Relaxed surfaces of Zn2InGaO5 (P63/mmc)

Miller indices refer to the conventional cell with roughly a = 3.3 Å, c = 22.7 Å. A slab's termination, or an adsorbate's site, needn't be the most stable one. Unless it was free, the lattice is the bulk crystal's, which may come from another functional.

A (11-20) slab with CO added as an adsorbate (1 C, 10 Ga, 10 In, 51 O and 20 Zn atoms), relaxed in r2SCAN with the first 36 atoms held:
92
Lattice="5.7152 0 0 0 22.3723 0 0 0 20.9394" pbc="T T F"
O 5.571 3.794 5.839
O 5.438 7.452 5.838
O 0.139 14.985 5.838
O 0.271 18.644 5.837
O 1.677 1.02 5.91
O 4.031 12.21 5.904
O 3.85 17.052 5.95
Ga 0.021 5.63 6.035
O 1.858 5.86 5.951
O 1.711 9.977 5.964
Ga 5.687 16.82 6.031
O 3.995 21.163 5.97
Zn 1.505 2.9 6.146
Zn 1.582 8.027 6.128
In 0.023 11.103 6.055
Zn 4.205 14.09 6.143
Zn 4.126 19.214 6.128
In 5.686 22.283 6.061
O 4.691 1.114 7.533
Zn 4.622 3.112 7.5
O 2.706 3.619 7.474
Ga 2.75 5.636 7.541
Zn 4.659 8.081 7.55
In 2.854 11.123 7.487
O 1.019 12.304 7.525
Zn 1.088 14.3 7.496
O 3.004 14.81 7.47
Ga 2.959 16.825 7.539
In 2.854 22.307 7.494
O 4.635 5.579 7.637
O 4.729 10.049 7.601
O 1.073 16.772 7.635
Zn 1.049 19.265 7.553
O 0.978 21.234 7.61
O 2.76 7.639 7.671
O 2.948 18.828 7.674
Zn 1.823 2.943 9.125
O 1.86 1.011 9.165
O 5.664 3.629 9.176
Ga 5.627 5.595 9.25
O 1.816 5.652 9.213
In 5.713 11.203 9.211
O 3.824 12.229 9.159
Zn 3.906 14.206 9.157
O 0.077 14.799 9.166
Ga 0.072 16.798 9.22
O 3.883 16.789 9.222
O 3.798 21.308 9.238
In 5.701 22.314 9.24
O 5.595 7.58 9.287
Zn 1.794 8.172 9.283
O 1.875 10.142 9.277
O 0.089 18.776 9.269
Zn 3.9 19.359 9.29
O 4.686 1.111 10.729
O 2.873 3.574 10.654
Zn 4.763 3.06 10.843
O 0.964 12.363 10.802
O 2.944 14.739 10.758
O 1.066 16.768 10.806
In 2.821 0.016 10.942
Ga 2.737 5.524 10.873
O 4.654 5.567 10.894
Zn 4.596 8.155 10.926
O 4.682 10.123 10.915
In 2.852 11.33 10.933
Zn 1.038 14.343 10.881
Ga 2.952 16.759 10.904
O 2.705 7.527 11.025
O 2.994 18.756 10.986
Zn 1.081 19.308 10.97
O 0.954 21.287 10.972
Zn 1.655 3.108 12.13
O 1.625 5.104 12.323
Zn 1.533 8.431 12.255
Zn 4.107 14.393 12.328
Zn 4.217 19.529 12.295
In 5.628 0.282 12.446
O 1.731 1.251 12.367
In 5.682 11.351 12.377
Ga 5.681 16.751 12.413
Ga 5.639 5.755 12.506
O 1.696 10.276 12.542
O 3.983 12.443 12.473
O 3.843 16.496 12.492
O 4.002 21.384 12.522
O 5.593 7.566 12.604
O 0.272 14.926 12.615
O 0.121 18.577 12.595
C 5.105 3.203 12.933
O 4.917 4.358 13.542
O 4.903 2.147 13.582

A (11-20) slab with CO added as an adsorbate (1 C, 10 Ga, 10 In, 51 O and 20 Zn atoms), relaxed in r2SCAN with the first 36 atoms held:
92
Lattice="5.7152 0 0 0 22.3723 0 0 0 20.9394" pbc="T T F"
O 5.571 3.794 5.839
O 5.438 7.452 5.838
O 0.139 14.985 5.838
O 0.271 18.644 5.837
O 1.677 1.02 5.91
O 4.031 12.21 5.904
O 3.85 17.052 5.95
Ga 0.021 5.63 6.035
O 1.858 5.86 5.951
O 1.711 9.977 5.964
Ga 5.687 16.82 6.031
O 3.995 21.163 5.97
Zn 1.505 2.9 6.146
Zn 1.582 8.027 6.128
In 0.023 11.103 6.055
Zn 4.205 14.09 6.143
Zn 4.126 19.214 6.128
In 5.686 22.283 6.061
O 4.691 1.114 7.533
Zn 4.622 3.112 7.5
O 2.706 3.619 7.474
Ga 2.75 5.636 7.541
Zn 4.659 8.081 7.55
In 2.854 11.123 7.487
O 1.019 12.304 7.525
Zn 1.088 14.3 7.496
O 3.004 14.81 7.47
Ga 2.959 16.825 7.539
In 2.854 22.307 7.494
O 4.635 5.579 7.637
O 4.729 10.049 7.601
O 1.073 16.772 7.635
Zn 1.049 19.265 7.553
O 0.978 21.234 7.61
O 2.76 7.639 7.671
O 2.948 18.828 7.674
In 5.714 0.004 9.221
O 1.883 1.034 9.188
Zn 1.808 3.001 9.163
O 5.63 3.6 9.182
O 1.828 5.58 9.221
Ga 5.643 5.596 9.213
O 5.635 7.576 9.25
O 1.876 10.158 9.247
In 5.709 11.187 9.213
O 3.827 12.217 9.177
Zn 3.906 14.178 9.156
O 0.081 14.791 9.18
Ga 0.071 16.778 9.218
O 3.885 16.781 9.218
Zn 1.811 8.196 9.297
O 0.081 18.768 9.257
Zn 3.907 19.376 9.281
O 3.833 21.342 9.262
O 4.733 1.141 10.842
O 2.761 3.557 10.782
O 4.648 5.588 10.802
O 0.976 12.323 10.825
O 2.95 14.733 10.766
O 1.075 16.79 10.801
In 2.859 0.057 10.949
Zn 4.663 3.112 10.886
Ga 2.76 5.568 10.894
Zn 4.648 8.078 10.937
O 4.683 10.068 10.896
In 2.846 11.237 10.944
Zn 1.051 14.288 10.882
Ga 2.961 16.733 10.897
Zn 1.088 19.255 10.939
O 1.021 21.254 10.908
O 2.717 7.564 10.96
O 3.004 18.752 10.967
Zn 1.59 3.14 12.305
Zn 4.131 14.332 12.302
Zn 4.207 19.462 12.293
In 0.026 0.078 12.38
Ga 0.04 5.56 12.39
In 5.686 11.259 12.366
Ga 5.688 16.737 12.401
O 1.719 1.196 12.481
O 1.886 5.352 12.509
Zn 1.627 8.227 12.466
O 1.672 10.159 12.521
O 3.996 12.384 12.469
O 3.853 16.514 12.486
O 4.035 21.344 12.533
O 5.466 3.738 12.6
O 5.581 7.39 12.6
O 0.27 14.914 12.597
O 0.142 18.573 12.602
C 2.703 7.414 14.141
O 3.175 6.897 15.02

A (11-20) slab with H2O added as an adsorbate (10 Ga, 2 H, 10 In, 51 O and 20 Zn atoms), relaxed in r2SCAN with the first 36 atoms held:
93
Lattice="5.7152 0 0 0 22.3723 0 0 0 20.9394" pbc="T T F"
O 5.571 3.794 5.839
O 5.438 7.452 5.838
O 0.139 14.985 5.838
O 0.271 18.644 5.837
O 1.677 1.02 5.91
O 4.031 12.21 5.904
O 3.85 17.052 5.95
Ga 0.021 5.63 6.035
O 1.858 5.86 5.951
O 1.711 9.977 5.964
Ga 5.687 16.82 6.031
O 3.995 21.163 5.97
Zn 1.505 2.9 6.146
Zn 1.582 8.027 6.128
In 0.023 11.103 6.055
Zn 4.205 14.09 6.143
Zn 4.126 19.214 6.128
In 5.686 22.283 6.061
O 4.691 1.114 7.533
Zn 4.622 3.112 7.5
O 2.706 3.619 7.474
Ga 2.75 5.636 7.541
Zn 4.659 8.081 7.55
In 2.854 11.123 7.487
O 1.019 12.304 7.525
Zn 1.088 14.3 7.496
O 3.004 14.81 7.47
Ga 2.959 16.825 7.539
In 2.854 22.307 7.494
O 4.635 5.579 7.637
O 4.729 10.049 7.601
O 1.073 16.772 7.635
Zn 1.049 19.265 7.553
O 0.978 21.234 7.61
O 2.76 7.639 7.671
O 2.948 18.828 7.674
In 0 0.01 9.221
O 1.885 1.031 9.181
Zn 1.81 2.995 9.158
O 5.635 3.594 9.173
O 1.827 5.58 9.215
Ga 5.644 5.587 9.216
O 1.861 10.144 9.216
O 3.812 12.213 9.208
Zn 3.9 14.185 9.161
O 0.083 14.78 9.194
Ga 0.071 16.777 9.216
O 3.889 16.781 9.211
O 0.077 18.773 9.25
O 5.63 7.579 9.257
Zn 1.806 8.172 9.281
In 5.701 11.188 9.254
Zn 3.91 19.392 9.272
O 3.833 21.35 9.262
O 2.919 14.763 10.747
O 4.739 1.144 10.837
O 2.774 3.537 10.766
O 4.665 5.564 10.806
O 1.066 16.822 10.797
In 2.86 0.075 10.95
Zn 4.681 3.113 10.89
Ga 2.776 5.536 10.885
O 2.761 7.529 10.921
In 2.83 11.162 10.898
O 0.925 12.277 10.927
Zn 1.04 14.247 10.907
Ga 2.945 16.767 10.875
Zn 1.082 19.277 10.928
O 1.021 21.266 10.91
Zn 4.657 8.084 10.956
O 4.724 10.092 10.954
O 3.002 18.769 10.956
Zn 1.608 3.156 12.316
Zn 1.589 8.201 12.305
Zn 4.087 14.471 12.308
Zn 4.199 19.491 12.286
In 0.029 0.096 12.385
Ga 0.048 5.542 12.406
O 1.85 10.06 12.444
O 3.826 12.503 12.446
Ga 5.69 16.775 12.393
O 1.726 1.206 12.479
O 1.888 5.331 12.483
In 0.054 11.133 12.525
O 3.841 16.549 12.471
O 4.034 21.365 12.536
O 5.467 3.721 12.613
O 5.613 7.377 12.589
O 0.248 14.948 12.587
O 0.136 18.602 12.599
H 3.635 12.205 13.353
O 5.104 11.25 14.415
H 5.627 10.747 15.043

A (11-20) slab with H2O added as an adsorbate (10 Ga, 2 H, 10 In, 51 O and 20 Zn atoms), relaxed in r2SCAN with the first 36 atoms held:
93
Lattice="5.7152 0 0 0 22.3723 0 0 0 20.9394" pbc="T T F"
O 5.571 3.794 5.839
O 5.438 7.452 5.838
O 0.139 14.985 5.838
O 0.271 18.644 5.837
O 1.677 1.02 5.91
O 4.031 12.21 5.904
O 3.85 17.052 5.95
Ga 0.021 5.63 6.035
O 1.858 5.86 5.951
O 1.711 9.977 5.964
Ga 5.687 16.82 6.031
O 3.995 21.163 5.97
Zn 1.505 2.9 6.146
Zn 1.582 8.027 6.128
In 0.023 11.103 6.055
Zn 4.205 14.09 6.143
Zn 4.126 19.214 6.128
In 5.686 22.283 6.061
O 4.691 1.114 7.533
Zn 4.622 3.112 7.5
O 2.706 3.619 7.474
Ga 2.75 5.636 7.541
Zn 4.659 8.081 7.55
In 2.854 11.123 7.487
O 1.019 12.304 7.525
Zn 1.088 14.3 7.496
O 3.004 14.81 7.47
Ga 2.959 16.825 7.539
In 2.854 22.307 7.494
O 4.635 5.579 7.637
O 4.729 10.049 7.601
O 1.073 16.772 7.635
Zn 1.049 19.265 7.553
O 0.978 21.234 7.61
O 2.76 7.639 7.671
O 2.948 18.828 7.674
In 0 0 9.223
O 1.882 1.029 9.184
Zn 1.804 2.989 9.16
O 5.63 3.606 9.183
O 1.824 5.598 9.218
Ga 5.638 5.59 9.219
In 5.707 11.189 9.215
O 3.825 12.222 9.183
Zn 3.9 14.189 9.159
O 0.081 14.788 9.178
Ga 0.064 16.782 9.213
O 3.879 16.758 9.221
O 5.627 7.583 9.252
Zn 1.801 8.188 9.278
O 1.874 10.156 9.252
O 0.071 18.761 9.254
Zn 3.893 19.385 9.306
O 3.833 21.344 9.255
O 4.737 1.14 10.828
O 2.76 3.551 10.768
O 4.635 5.61 10.801
O 0.973 12.324 10.839
O 2.943 14.747 10.779
O 1.045 16.777 10.813
Zn 4.659 3.103 10.885
Ga 2.748 5.548 10.896
Zn 4.622 8.065 10.936
O 4.687 10.065 10.899
In 2.846 11.234 10.941
Zn 1.041 14.294 10.881
Ga 2.94 16.757 10.887
Zn 1.06 19.264 10.933
O 1.026 21.251 10.911
In 2.865 0.055 10.953
O 2.705 7.568 10.964
O 2.995 18.74 10.96
Zn 1.58 3.153 12.308
Zn 1.503 8.269 12.295
Zn 4.109 14.302 12.298
In 0.026 0.085 12.378
Ga 0.018 5.554 12.405
In 5.68 11.254 12.375
Ga 5.652 16.738 12.402
O 1.715 1.208 12.468
O 1.855 5.335 12.486
O 1.673 10.154 12.527
O 3.983 12.368 12.478
O 3.798 16.518 12.525
Zn 4.068 19.448 12.517
O 4.037 21.368 12.531
O 5.439 3.732 12.598
O 5.564 7.391 12.604
O 0.226 14.918 12.591
O 0.136 18.566 12.641
H 3.044 17.654 13.576
H 1.859 18.687 13.613
O 2.792 18.564 13.891

A (11-20) slab with H2O added as an adsorbate (10 Ga, 2 H, 10 In, 51 O and 20 Zn atoms), relaxed in r2SCAN with the first 36 atoms held:
93
Lattice="5.7152 0 0 0 22.3723 0 0 0 20.9394" pbc="T T F"
O 5.571 3.794 5.839
O 5.438 7.452 5.838
O 0.139 14.985 5.838
O 0.271 18.644 5.837
O 1.677 1.02 5.91
O 4.031 12.21 5.904
O 3.85 17.052 5.95
Ga 0.021 5.63 6.035
O 1.858 5.86 5.951
O 1.711 9.977 5.964
Ga 5.687 16.82 6.031
O 3.995 21.163 5.97
Zn 1.505 2.9 6.146
Zn 1.582 8.027 6.128
In 0.023 11.103 6.055
Zn 4.205 14.09 6.143
Zn 4.126 19.214 6.128
In 5.686 22.283 6.061
O 4.691 1.114 7.533
Zn 4.622 3.112 7.5
O 2.706 3.619 7.474
Ga 2.75 5.636 7.541
Zn 4.659 8.081 7.55
In 2.854 11.123 7.487
O 1.019 12.304 7.525
Zn 1.088 14.3 7.496
O 3.004 14.81 7.47
Ga 2.959 16.825 7.539
In 2.854 22.307 7.494
O 4.635 5.579 7.637
O 4.729 10.049 7.601
O 1.073 16.772 7.635
Zn 1.049 19.265 7.553
O 0.978 21.234 7.61
O 2.76 7.639 7.671
O 2.948 18.828 7.674
In 5.712 0.035 9.219
O 1.886 1.04 9.182
Zn 1.807 3 9.163
O 5.62 3.589 9.19
O 1.825 5.566 9.216
Ga 5.639 5.577 9.218
O 5.637 7.563 9.243
O 1.871 10.165 9.247
In 5.712 11.223 9.215
O 3.822 12.245 9.195
Zn 3.883 14.225 9.221
O 0.091 14.776 9.192
O 3.877 16.731 9.223
Ga 0.066 16.77 9.216
O 0.067 18.747 9.246
O 3.837 21.367 9.244
Zn 1.799 8.198 9.273
Zn 3.919 19.421 9.25
O 2.748 3.536 10.795
O 4.635 5.584 10.8
O 4.712 10.042 10.848
O 1.047 16.735 10.816
O 4.717 1.128 10.865
Zn 4.652 3.093 10.9
Ga 2.747 5.539 10.897
O 2.718 7.553 10.935
Zn 4.632 8.052 10.919
In 2.862 11.204 10.937
O 0.997 12.339 10.878
Zn 1.048 14.326 10.912
O 2.992 14.793 10.902
Ga 2.942 16.796 10.895
O 2.951 18.799 10.851
Zn 1.06 19.306 10.908
O 1.005 21.275 10.872
In 2.851 0.04 10.956
Zn 1.563 3.111 12.309
Zn 1.523 8.201 12.296
Zn 4.142 19.339 12.305
In 0.001 0.024 12.387
Ga 0.016 5.545 12.405
In 5.713 11.169 12.364
Ga 5.643 16.812 12.401
O 1.689 1.163 12.485
O 1.854 5.366 12.488
O 1.706 10.09 12.504
O 4.006 12.233 12.51
Zn 4.046 14.158 12.497
O 3.799 16.962 12.53
O 4.02 21.264 12.498
O 5.447 3.723 12.608
O 5.551 7.382 12.6
O 0.14 14.979 12.641
O 0.209 18.632 12.588
H 1.809 14.836 13.583
H 2.994 15.874 13.571
O 2.739 14.96 13.875

A (11-20) slab with H2O added as an adsorbate (10 Ga, 2 H, 10 In, 51 O and 20 Zn atoms), relaxed in r2SCAN with the first 36 atoms held:
93
Lattice="5.7152 0 0 0 22.3723 0 0 0 20.9394" pbc="T T F"
O 5.571 3.794 5.839
O 5.438 7.452 5.838
O 0.139 14.985 5.838
O 0.271 18.644 5.837
O 1.677 1.02 5.91
O 4.031 12.21 5.904
O 3.85 17.052 5.95
Ga 0.021 5.63 6.035
O 1.858 5.86 5.951
O 1.711 9.977 5.964
Ga 5.687 16.82 6.031
O 3.995 21.163 5.97
Zn 1.505 2.9 6.146
Zn 1.582 8.027 6.128
In 0.023 11.103 6.055
Zn 4.205 14.09 6.143
Zn 4.126 19.214 6.128
In 5.686 22.283 6.061
O 4.691 1.114 7.533
Zn 4.622 3.112 7.5
O 2.706 3.619 7.474
Ga 2.75 5.636 7.541
Zn 4.659 8.081 7.55
In 2.854 11.123 7.487
O 1.019 12.304 7.525
Zn 1.088 14.3 7.496
O 3.004 14.81 7.47
Ga 2.959 16.825 7.539
In 2.854 22.307 7.494
O 4.635 5.579 7.637
O 4.729 10.049 7.601
O 1.073 16.772 7.635
Zn 1.049 19.265 7.553
O 0.978 21.234 7.61
O 2.76 7.639 7.671
O 2.948 18.828 7.674
Zn 3.906 14.154 9.138
In 5.713 0.003 9.222
O 1.882 1.027 9.182
Zn 1.804 2.997 9.159
O 5.631 3.6 9.176
O 1.822 5.592 9.218
Ga 5.637 5.598 9.221
O 1.882 10.147 9.242
In 5.708 11.161 9.239
O 3.826 12.205 9.182
O 0.066 14.805 9.168
Ga 0.07 16.789 9.216
O 3.887 16.805 9.214
O 5.62 7.589 9.266
Zn 1.804 8.184 9.283
O 0.091 18.771 9.27
Zn 3.907 19.373 9.285
O 3.833 21.336 9.267
O 2.944 14.746 10.728
O 4.738 1.142 10.833
O 2.764 3.541 10.762
O 4.642 5.577 10.803
O 0.961 12.331 10.804
Zn 1.056 14.279 10.819
O 1.072 16.769 10.807
In 2.86 0.077 10.95
Zn 4.666 3.119 10.885
Ga 2.756 5.553 10.896
In 2.846 11.223 10.948
Ga 2.966 16.731 10.887
Zn 1.098 19.271 10.947
O 1.026 21.258 10.921
O 2.721 7.555 10.959
Zn 4.626 8.105 10.961
O 4.707 10.104 10.963
O 3.01 18.735 10.99
Zn 1.594 3.167 12.314
Zn 1.504 8.287 12.28
Zn 4.11 14.344 12.284
Zn 4.22 19.492 12.291
In 0.031 0.104 12.384
Ga 0.027 5.548 12.405
Ga 5.707 16.734 12.402
O 1.726 1.213 12.478
O 1.864 5.314 12.485
O 1.683 10.148 12.477
In 5.712 11.369 12.454
O 3.908 12.428 12.505
O 3.882 16.446 12.467
O 4.042 21.361 12.537
O 5.444 3.722 12.608
O 5.577 7.379 12.594
O 0.314 14.897 12.615
O 0.138 18.565 12.603
H 0.91 13.673 13.503
H 2.072 12.574 13.639
O 1.13 12.744 13.836

A (11-20) slab (10 Ga, 10 In, 50 O and 20 Zn atoms), relaxed in r2SCAN with the first 36 atoms held:
90
Lattice="5.7152 0 0 0 22.3723 0 0 0 20.9394" pbc="T T F"
O 5.571 3.794 5.839
O 5.438 7.452 5.838
O 0.139 14.985 5.838
O 0.271 18.644 5.837
O 1.677 1.02 5.91
O 4.031 12.21 5.904
O 3.85 17.052 5.95
Ga 0.021 5.63 6.035
O 1.858 5.86 5.951
O 1.711 9.977 5.964
Ga 5.687 16.82 6.031
O 3.995 21.163 5.97
Zn 1.505 2.9 6.146
Zn 1.582 8.027 6.128
In 0.023 11.103 6.055
Zn 4.205 14.09 6.143
Zn 4.126 19.214 6.128
In 5.686 22.283 6.061
O 4.691 1.114 7.533
Zn 4.622 3.112 7.5
O 2.706 3.619 7.474
Ga 2.75 5.636 7.541
Zn 4.659 8.081 7.55
In 2.854 11.123 7.487
O 1.019 12.304 7.525
Zn 1.088 14.3 7.496
O 3.004 14.81 7.47
Ga 2.959 16.825 7.539
In 2.854 22.307 7.494
O 4.635 5.579 7.637
O 4.729 10.049 7.601
O 1.073 16.772 7.635
Zn 1.049 19.265 7.553
O 0.978 21.234 7.61
O 2.76 7.639 7.671
O 2.948 18.828 7.674
In 5.712 0 9.222
O 1.88 1.03 9.184
Zn 1.803 2.994 9.16
O 5.627 3.604 9.184
O 1.823 5.594 9.219
Ga 5.637 5.593 9.22
In 5.71 11.187 9.216
O 3.828 12.218 9.176
Zn 3.906 14.182 9.156
O 0.082 14.791 9.178
Ga 0.071 16.78 9.218
O 3.885 16.781 9.218
O 5.626 7.583 9.255
Zn 1.802 8.192 9.278
O 1.877 10.157 9.254
O 0.081 18.769 9.258
Zn 3.906 19.378 9.282
O 3.83 21.342 9.261
O 4.731 1.138 10.837
O 2.759 3.548 10.769
O 4.633 5.605 10.802
O 0.975 12.324 10.83
O 2.948 14.732 10.764
O 1.073 16.788 10.801
In 2.855 0.064 10.95
Zn 4.658 3.107 10.887
Ga 2.748 5.552 10.897
Zn 4.619 8.075 10.937
O 4.688 10.071 10.905
In 2.852 11.252 10.943
Zn 1.049 14.293 10.883
Ga 2.959 16.735 10.897
Zn 1.088 19.26 10.94
O 1.019 21.256 10.912
O 2.703 7.568 10.965
O 3.003 18.751 10.968
Zn 1.58 3.159 12.31
Zn 1.501 8.287 12.289
Zn 4.124 14.343 12.308
Zn 4.204 19.471 12.293
In 0.024 0.086 12.382
Ga 0.018 5.557 12.404
In 5.683 11.274 12.376
Ga 5.685 16.739 12.4
O 1.713 1.21 12.474
O 1.855 5.328 12.487
O 1.674 10.167 12.528
O 3.992 12.394 12.469
O 3.849 16.509 12.488
O 4.032 21.351 12.533
O 5.437 3.734 12.601
O 5.568 7.392 12.598
O 0.269 14.916 12.597
O 0.137 18.574 12.598
